Relaxed structures: Zn0.9375Mg0.0625Se/AlAs on GaAs0.4375P0.5625(110)

Each layer is strained to the substrate's lattice, and an alloy is one quasirandom cell.

Bulk AlAs, strained in its (110) plane (AlAs), relaxed in r2SCAN+rVV10:
{"group": "Imm2", "cell": {"a": 3.91, "b": 4.07, "c": 5.53}, "sites": [["Al", "2a", 0, 0, 0.0033], ["As", "2b", 0, 0.5, 0.2467]]}

A superlattice of the two layers (32 Al, 32 As, 2 Mg, 32 Se and 30 Zn atoms), relaxed in r2SCAN:
128
Lattice="7.8206 0 0 0 11.06 0 0 0 32.6277" pbc="T T T"
Zn 0.004 0.027 0.933
Zn 3.907 0.027 0.933
Zn 3.912 5.561 0.936
Zn 7.819 5.561 0.936
Se 1.955 4.09 1.015
Se 5.865 4.083 1.027
Se 1.955 9.605 1.036
Se 5.865 9.613 1.01
Se 0.006 1.277 3.039
Se 3.904 1.277 3.039
Zn 1.955 2.695 3.03
Zn 5.865 8.205 3.016
Zn 5.865 2.685 3.05
Se 0.001 6.788 3.06
Se 3.909 6.788 3.06
Zn 1.955 8.211 3.067
Se 5.865 9.615 4.995
Se 1.955 4.009 5.078
Se 5.865 4.022 5.092
Zn 0.007 5.438 5.091
Zn 3.904 5.438 5.091
Se 1.955 9.567 5.101
Zn 0.011 11.016 5.078
Zn 3.899 11.016 5.078
Se -0.001 1.265 7.143
Se 3.911 1.265 7.143
Zn 1.955 2.693 7.134
Zn 5.865 2.695 7.142
Se 0.039 6.75 7.144
Se 3.872 6.75 7.144
Zn 1.955 8.217 7.144
Mg 5.865 8.258 7.115
Se 1.955 4.021 9.186
Se 5.865 4.032 9.188
Zn 0.006 5.448 9.203
Zn 3.904 5.448 9.203
Se 1.955 9.569 9.187
Se 5.865 9.614 9.237
Zn 0.011 11.018 9.208
Zn 3.9 11.018 9.208
Se 0.009 1.299 11.243
Se 3.902 1.299 11.243
Zn 1.955 2.722 11.235
Zn 5.865 2.711 11.236
Se 0.003 6.801 11.241
Se 3.907 6.801 11.241
Zn 1.955 8.241 11.236
Zn 5.865 8.227 11.224
Se 5.865 9.625 13.206
Se 1.955 4.018 13.285
Se 5.865 4.033 13.282
Zn 0.008 5.438 13.269
Zn 3.902 5.438 13.269
Se 1.955 9.573 13.282
Zn 0.015 11.02 13.277
Zn 3.896 11.02 13.277
Se -0.001 1.319 15.327
Se 3.911 1.319 15.328
Se 0.055 6.795 15.317
Se 3.856 6.795 15.317
Mg 5.865 8.307 15.347
Zn 1.955 2.798 15.417
Zn 5.865 2.799 15.405
Zn 1.955 8.336 15.407
Al 0 0.056 17.421
Al 3.911 0.056 17.421
As 1.955 4.161 17.386
As 5.865 4.177 17.365
Al 0.008 5.558 17.413
Al 3.902 5.558 17.413
As 1.955 9.72 17.363
As 5.865 9.743 17.417
As 0.004 1.455 19.413
As 3.906 1.455 19.413
Al 1.955 2.872 19.438
Al 5.865 2.869 19.415
As 3.913 6.978 19.395
As 7.818 6.978 19.395
Al 1.955 8.399 19.405
Al 5.865 8.409 19.428
Al 3.911 0.095 21.442
Al 7.82 0.095 21.442
Al 3.912 5.635 21.438
Al 7.819 5.635 21.438
As 1.955 9.736 21.447
As 1.955 4.222 21.464
As 5.865 4.214 21.451
As 5.865 9.736 21.469
As 0.001 1.447 23.474
As 3.91 1.447 23.474
Al 1.955 2.866 23.488
Al 5.865 2.865 23.483
As -0.001 6.977 23.476
As 3.911 6.977 23.476
Al 1.955 8.395 23.484
Al 5.865 8.395 23.497
Al 0.001 0.101 25.507
Al 3.909 0.101 25.507
As 1.955 4.211 25.521
As 5.865 4.21 25.518
Al 0 5.629 25.507
Al 3.91 5.629 25.507
As 1.955 9.741 25.518
As 5.865 9.744 25.525
As 0 1.445 27.539
As 3.91 1.445 27.539
As 0 6.975 27.539
As 3.91 6.975 27.539
Al 1.955 2.863 27.553
Al 5.865 2.863 27.553
Al 1.955 8.393 27.553
Al 5.865 8.393 27.553
Al 0.001 0.104 29.574
Al 3.91 0.104 29.574
As 1.955 4.213 29.587
As 5.865 4.212 29.59
Al 0 5.633 29.574
Al 3.91 5.633 29.574
As 1.955 9.742 29.591
As 5.865 9.745 29.584
As 0 1.417 31.615
As 3.91 1.417 31.615
Al 1.955 2.808 31.575
Al 5.865 2.808 31.581
As 0 6.948 31.614
As 3.911 6.948 31.614
Al 1.955 8.337 31.582
Al 5.865 8.338 31.569
